Relaxed structures from a DFT study of BF adsorbed on Mo(110) precovered with 23.2 B per nm²

They can include metastable forms and reference structures, such as a clean host or a free molecule. Learned potentials proposed many of the starting structures, and made any amorphous part.

A slab (B27FMo64), relaxed in rev-vdW-DF2 with the first 32 atoms held:
92
Lattice="10.9074 0 0 -3.6358 10.2836 0 0 0 25" pbc="T T F"
Mo 0 0 6
Mo 2.727 0 6
Mo 5.454 0 6
Mo 8.181 0 6
Mo -0.909 2.571 6
Mo 1.818 2.571 6
Mo 4.545 2.571 6
Mo 7.272 2.571 6
Mo -1.818 5.142 6
Mo 0.909 5.142 6
Mo 3.636 5.142 6
Mo 6.363 5.142 6
Mo -2.727 7.713 6
Mo 0 7.713 6
Mo 2.727 7.713 6
Mo 5.454 7.713 6
Mo 0.909 1.285 8.226
Mo 3.636 1.285 8.226
Mo 6.363 1.285 8.226
Mo 9.089 1.285 8.226
Mo 0 3.856 8.226
Mo 2.727 3.856 8.226
Mo 5.454 3.856 8.226
Mo 8.181 3.856 8.226
Mo -0.909 6.427 8.226
Mo 1.818 6.427 8.226
Mo 4.545 6.427 8.226
Mo 7.272 6.427 8.226
Mo -1.818 8.998 8.226
Mo 0.909 8.998 8.226
Mo 3.636 8.998 8.226
Mo 6.363 8.998 8.226
Mo 4.552 2.589 10.32
Mo 6.348 5.129 10.32
Mo -2.712 7.725 10.32
Mo -0.916 10.266 10.32
Mo 10.887 0.015 10.528
Mo 1.758 2.605 10.475
Mo 7.293 2.556 10.528
Mo -1.766 5.097 10.475
Mo 0.888 5.113 10.52
Mo 3.587 5.176 10.479
Mo 0.049 7.678 10.479
Mo 2.747 7.742 10.52
Mo 5.402 7.758 10.475
Mo 1.877 10.25 10.475
Mo 8.189 0.012 10.608
Mo 9.99 2.559 10.609
Mo 3.636 1.286 12.293
Mo 7.272 6.427 12.293
Mo 5.343 3.935 12.485
Mo -1.706 8.919 12.485
Mo 1.819 6.427 12.643
Mo 1.008 1.203 12.818
Mo 6.264 1.368 12.818
Mo 2.805 3.719 12.842
Mo 8.07 3.922 12.818
Mo 4.701 6.4 12.842
Mo -1.064 6.454 12.842
Mo 6.474 8.933 12.818
Mo 0.832 9.136 12.841
Mo -0.007 3.846 12.914
Mo 3.643 9.009 12.915
Mo 9.089 1.285 12.98
B 2.7 0.114 14.073
B 4.572 2.458 14.072
B 6.479 5.154 14.073
B 8.065 7.7 14.073
B 6.305 3.255 14.338
B 3.094 5.525 14.297
B 0.542 7.33 14.296
B -2.668 9.6 14.338
B 4.374 0.704 14.413
B 2.898 1.867 14.413
B 8.066 5.925 14.413
B 6.477 6.93 14.414
B 10.512 0.28 14.542
B 7.667 2.291 14.542
B 1.425 2.824 14.537
B 1.631 4.691 14.514
B -1.448 4.855 14.537
B 0.244 5.672 14.514
B 3.392 7.183 14.513
B 5.084 8 14.536
B 2.006 8.164 14.513
B 2.212 10.031 14.537
B 7.462 0.467 14.593
B -0.189 2.104 14.592
B 9.319 3.093 14.593
B 5.225 9.761 14.593
B 1.819 6.428 15.396
F 1.819 6.429 16.747

A slab (B27FMo64), relaxed in rev-vdW-DF2 with the first 32 atoms held:
92
Lattice="10.9074 0 0 -3.6358 10.2836 0 0 0 25" pbc="T T F"
Mo 0 0 6
Mo 2.727 0 6
Mo 5.454 0 6
Mo 8.181 0 6
Mo -0.909 2.571 6
Mo 1.818 2.571 6
Mo 4.545 2.571 6
Mo 7.272 2.571 6
Mo -1.818 5.142 6
Mo 0.909 5.142 6
Mo 3.636 5.142 6
Mo 6.363 5.142 6
Mo -2.727 7.713 6
Mo 0 7.713 6
Mo 2.727 7.713 6
Mo 5.454 7.713 6
Mo 0.909 1.285 8.226
Mo 3.636 1.285 8.226
Mo 6.363 1.285 8.226
Mo 9.089 1.285 8.226
Mo 0 3.856 8.226
Mo 2.727 3.856 8.226
Mo 5.454 3.856 8.226
Mo 8.181 3.856 8.226
Mo -0.909 6.427 8.226
Mo 1.818 6.427 8.226
Mo 4.545 6.427 8.226
Mo 7.272 6.427 8.226
Mo -1.818 8.998 8.226
Mo 0.909 8.998 8.226
Mo 3.636 8.998 8.226
Mo 6.363 8.998 8.226
Mo 4.552 2.592 10.325
Mo 6.349 5.124 10.326
Mo -2.709 7.726 10.325
Mo -0.921 10.265 10.326
Mo 10.894 0.007 10.529
Mo 1.76 2.596 10.459
Mo 7.283 2.561 10.529
Mo -1.775 5.095 10.459
Mo 0.895 5.122 10.509
Mo 3.59 5.176 10.48
Mo 0.047 7.681 10.48
Mo 2.745 7.738 10.545
Mo 5.406 7.759 10.484
Mo 1.878 10.254 10.483
Mo 8.189 0.011 10.608
Mo 9.985 2.552 10.566
Mo 3.628 1.289 12.298
Mo 7.279 6.42 12.299
Mo 5.326 3.954 12.514
Mo -1.682 8.91 12.513
Mo -0.024 3.822 12.749
Mo 1.826 6.439 12.682
Mo 1.02 1.203 12.837
Mo 6.263 1.397 12.824
Mo 2.783 3.73 12.815
Mo 8.067 3.933 12.837
Mo -1.046 6.438 12.815
Mo 4.697 6.422 12.841
Mo 6.501 8.941 12.824
Mo 0.853 9.139 12.842
Mo 9.069 1.255 12.949
Mo 3.64 9.003 12.946
B 2.697 0.124 14.092
B 4.553 2.464 14.083
B 6.49 5.154 14.093
B 8.078 7.684 14.083
B 3.109 5.484 14.283
B 0.499 7.329 14.283
B 4.379 0.712 14.414
B 2.882 1.873 14.412
B 6.31 3.266 14.35
B 8.078 5.911 14.412
B 6.484 6.936 14.414
B -2.659 9.608 14.35
B 1.387 2.866 14.533
B 1.591 4.633 14.53
B -1.395 4.834 14.533
B 0.202 5.615 14.53
B 3.374 7.165 14.536
B 5.082 7.998 14.521
B 1.996 8.139 14.536
B 2.211 10.028 14.52
B 10.51 0.277 14.555
B 7.469 0.48 14.59
B -0.2 2.105 14.561
B 7.666 2.287 14.555
B 9.324 3.083 14.561
B 5.236 9.772 14.59
B -0.023 3.82 15.494
F -0.005 3.847 16.838

A slab (B27FMo64), relaxed in rev-vdW-DF2 with the first 32 atoms held:
92
Lattice="10.9074 0 0 -3.6358 10.2836 0 0 0 25" pbc="T T F"
Mo 0 0 6
Mo 2.727 0 6
Mo 5.454 0 6
Mo 8.181 0 6
Mo -0.909 2.571 6
Mo 1.818 2.571 6
Mo 4.545 2.571 6
Mo 7.272 2.571 6
Mo -1.818 5.142 6
Mo 0.909 5.142 6
Mo 3.636 5.142 6
Mo 6.363 5.142 6
Mo -2.727 7.713 6
Mo 0 7.713 6
Mo 2.727 7.713 6
Mo 5.454 7.713 6
Mo 0.909 1.285 8.226
Mo 3.636 1.285 8.226
Mo 6.363 1.285 8.226
Mo 9.089 1.285 8.226
Mo 0 3.856 8.226
Mo 2.727 3.856 8.226
Mo 5.454 3.856 8.226
Mo 8.181 3.856 8.226
Mo -0.909 6.427 8.226
Mo 1.818 6.427 8.226
Mo 4.545 6.427 8.226
Mo 7.272 6.427 8.226
Mo -1.818 8.998 8.226
Mo 0.909 8.998 8.226
Mo 3.636 8.998 8.226
Mo 6.363 8.998 8.226
Mo 4.551 2.588 10.31
Mo 6.351 5.128 10.311
Mo -2.712 7.729 10.331
Mo -0.922 10.264 10.322
Mo 10.892 0.01 10.536
Mo 1.75 2.608 10.477
Mo 7.294 2.557 10.519
Mo -1.766 5.093 10.473
Mo 3.577 5.179 10.469
Mo 0.05 7.678 10.479
Mo 2.739 7.74 10.537
Mo 5.408 7.766 10.466
Mo 1.88 10.258 10.465
Mo 8.189 0.01 10.602
Mo 9.993 2.556 10.605
Mo 0.893 5.125 10.557
Mo 3.624 1.305 12.284
Mo 7.256 6.418 12.293
Mo 5.334 3.922 12.452
Mo -1.692 8.896 12.521
Mo 0.997 1.173 12.819
Mo 6.258 1.374 12.824
Mo 2.796 3.721 12.84
Mo 8.068 3.907 12.798
Mo -1.064 6.432 12.826
Mo 1.853 6.424 12.774
Mo 4.661 6.404 12.751
Mo 6.479 8.912 12.847
Mo 0.858 9.148 12.773
Mo 0.005 3.859 12.93
Mo 3.642 9.032 12.913
Mo 9.089 1.288 12.965
B 2.707 0.126 14.067
B 4.573 2.475 14.068
B 6.472 5.125 14.054
B 8.041 7.683 14.097
B 6.295 3.27 14.327
B 0.475 7.388 14.27
B 4.374 0.729 14.406
B 2.9 1.876 14.413
B 3.202 5.561 14.35
B 8.057 5.911 14.409
B 6.426 6.897 14.39
B -2.678 9.588 14.351
B 10.503 0.278 14.547
B 7.667 2.299 14.535
B 1.427 2.837 14.517
B 1.643 4.732 14.521
B -1.444 4.855 14.524
B 0.245 5.684 14.533
B 3.348 7.314 14.546
B 1.936 8.246 14.531
B 2.193 10.036 14.522
B 7.47 0.485 14.582
B -0.193 2.103 14.579
B 9.314 3.085 14.58
B 5.009 7.993 14.592
B 5.221 9.785 14.593
B 4.513 6.427 15.372
F 4.869 5.914 16.55
